Relaxed surfaces of Mo2O3 (R-3c)

Miller indices refer to the conventional cell with roughly a = 4.6 Å, c = 16.8 Å. A slab's termination, or an adsorbate's site, needn't be the most stable one. Unless it was free, the lattice is the bulk crystal's, which may come from another functional.

A (0001) slab (12 Mo and 18 O atoms), relaxed in r2SCAN:
30
Lattice="4.6435 0 0 -2.3218 4.0214 0 0 0 31.2608" pbc="T T F"
O 2.833 0.005 8.413
O 0.91 1.565 8.413
O 3.222 2.451 8.413
Mo 0 0 8.565
Mo 0 2.681 9.938
Mo 2.322 1.34 10.034
O 1.613 0.001 11.461
O 3.836 1.396 11.461
O 1.516 2.624 11.461
Mo 0 0 12.763
Mo 0 2.681 12.899
O 3.102 0.002 14.229
O 0.772 1.334 14.229
O 3.091 2.686 14.229
Mo 2.322 1.34 15.572
Mo 0 0 15.689
O 1.55 0.007 17.031
O 3.863 1.339 17.031
O 1.553 2.676 17.031
Mo 0 2.681 18.362
Mo 2.322 1.34 18.498
O 0.709 1.339 19.8
O -1.516 2.738 19.8
O 0.808 3.966 19.8
Mo 0 0 21.227
Mo 0 2.681 21.323
Mo 2.322 1.34 22.696
O -0.512 1.335 22.848
O 1.421 2.911 22.848
O -0.91 3.797 22.848

A (01-12) slab (16 Mo and 24 O atoms), relaxed in r2SCAN:
40
Lattice="4.6435 0 0 0 6.207 0 0 0 27.8797" pbc="T T F"
O 1.586 1.268 7.297
O 0.735 4.372 7.297
Mo 0.086 2.471 7.97
Mo 2.235 5.574 7.97
O 3.888 0.67 8.385
O 3.077 3.773 8.385
Mo 2.339 1.991 9.087
Mo 4.626 5.094 9.087
O 1.56 0.09 9.712
O 0.762 3.193 9.712
O 3.094 2.639 10.91
O 3.871 5.742 10.91
Mo 2.321 0.735 11.509
Mo 0.001 3.838 11.509
O 0.771 2.053 12.127
O 1.551 5.157 12.127
Mo 0.002 0.265 12.752
Mo 2.32 3.368 12.752
O 3.094 1.474 13.338
O 3.871 4.577 13.338
O 0.772 0.889 14.542
O 1.55 3.993 14.542
Mo 2.323 2.098 15.128
Mo 4.642 5.201 15.128
O 3.092 0.309 15.752
O 3.873 3.413 15.752
Mo 4.642 1.628 16.371
Mo 2.323 4.732 16.371
O 1.55 2.828 16.97
O 0.772 5.931 16.97
O 3.881 2.273 18.167
O 3.084 5.376 18.167
Mo 0.017 0.372 18.792
Mo 2.304 3.476 18.792
O 1.566 1.693 19.494
O 0.756 4.796 19.494
Mo 4.557 2.995 19.91
Mo 2.408 6.099 19.91
O 3.908 1.094 20.582
O 3.057 4.198 20.582

A (10-17) slab (28 Mo and 42 O atoms), relaxed in r2SCAN:
70
Lattice="4.6435 0 0 -2.3218 10.9264 0 0 0 29.5918" pbc="T T F"
O 1.219 9.615 7.132
Mo 4.423 0.204 7.866
O 0.702 5.19 8.219
O 1.594 0.59 8.391
Mo 2.319 8.496 8.422
O 2.985 6.654 8.813
Mo 0.128 9.755 8.965
O 3.929 1.586 9.12
Mo 2.193 4.844 9.407
O 0.811 7.844 9.61
O 1.614 3.008 9.867
Mo -0.006 5.94 9.863
O -1.52 9.022 10.169
Mo 2.344 1.136 10.338
O -0.774 4.141 10.498
Mo 0.039 2.297 10.929
O 0.749 10.194 10.903
O 1.555 5.327 11.195
O 0.776 0.425 11.512
Mo 0 8.296 11.455
O -0.772 6.461 11.856
Mo 2.326 9.519 12.011
O 3.105 1.603 12.195
Mo -0.006 4.571 12.44
O 1.544 7.616 12.589
O 0.776 2.732 12.873
Mo 2.328 5.778 13.041
O -0.778 8.764 13.264
Mo -0.003 0.844 13.458
O 3.1 3.886 13.6
O 1.55 9.929 13.937
Mo 2.324 2.049 14.041
O 0.775 5.027 14.29
Mo 2.323 8.027 14.507
O 1.548 0.153 14.614
O 3.096 6.188 14.977
Mo -0.001 9.241 15.085
O 3.869 1.315 15.302
Mo 2.319 4.292 15.551
O 0.772 7.338 15.655
O 1.544 2.455 15.992
Mo 0.003 5.497 16.133
O -1.544 8.503 16.328
Mo 2.315 0.563 16.551
O 3.867 3.609 16.719
O 0.778 9.651 17.003
Mo 0.006 1.771 17.151
O 1.539 4.738 17.397
Mo -0.005 7.748 17.581
O -1.549 10.807 17.736
O -0.776 5.916 18.08
Mo 2.322 8.971 18.137
O 3.089 1.014 18.397
Mo -0.039 4.044 18.663
O 1.573 7.073 18.688
O 0.774 2.2 19.094
Mo 2.3 5.205 19.254
O -0.802 8.245 19.422
Mo 0.006 0.401 19.728
O 3.029 3.333 19.725
O 1.511 9.424 19.982
Mo 2.451 1.497 20.185
O 0.714 4.755 20.471
Mo 2.194 7.512 20.626
O -0.663 10.613 20.779
O 3.049 5.751 21.201
Mo 0.003 8.771 21.169
O 3.942 1.151 21.373
Mo 0.22 6.137 21.726
O 1.102 7.653 22.46

A (10-14) slab (20 Mo and 30 O atoms), relaxed in r2SCAN with the first 16 atoms held:
50
Lattice="4.6435 0 0 0 7.7517 0 0 0 28.1326" pbc="T T F"
O 0.773 0.251 12.13
O 3.87 4.126 12.13
O 3.096 1.178 13.098
Mo 2.322 3.075 13.137
O 1.548 5.054 13.098
Mo 2.322 6.95 13.137
Mo 0 0.208 14.027
Mo 0 4.084 14.027
O 0.774 2.105 14.066
O 3.869 5.981 14.066
O 3.095 3.032 15.034
O 1.548 6.908 15.034
O 3.869 0.084 16.003
Mo 0 1.98 16.042
O 0.774 3.96 16.003
Mo 0 5.856 16.042
O 3.007 3.329 7.245
O 1.636 7.205 7.245
Mo 2.339 1.392 7.398
Mo 2.305 5.268 7.398
Mo 4.513 2.395 8.207
Mo 0.13 6.271 8.207
O 3.862 0.382 8.314
O 0.781 4.258 8.314
O 1.535 1.391 9.186
O 3.108 5.267 9.186
Mo 0.009 0.291 10.244
O 3.9 2.261 10.215
Mo 4.635 4.167 10.244
O 0.744 6.137 10.215
Mo 2.318 1.302 11.115
Mo 2.326 5.178 11.115
O 1.544 3.2 11.164
O 3.099 7.076 11.164
Mo 2.327 2.985 16.9
Mo 2.316 6.861 16.9
O 1.578 1.02 17.015
O 3.066 4.896 17.015
O 3.892 2.018 17.962
O 0.752 5.894 17.962
O 1.61 3.09 18.929
O 3.034 6.966 18.929
Mo 2.321 1.154 19.15
Mo 2.323 5.03 19.15
Mo 4.557 2.122 19.808
Mo 0.087 5.998 19.808
O 0.628 0.206 19.878
O 4.016 4.081 19.878
O 3.006 1.501 20.869
O 1.638 5.377 20.869
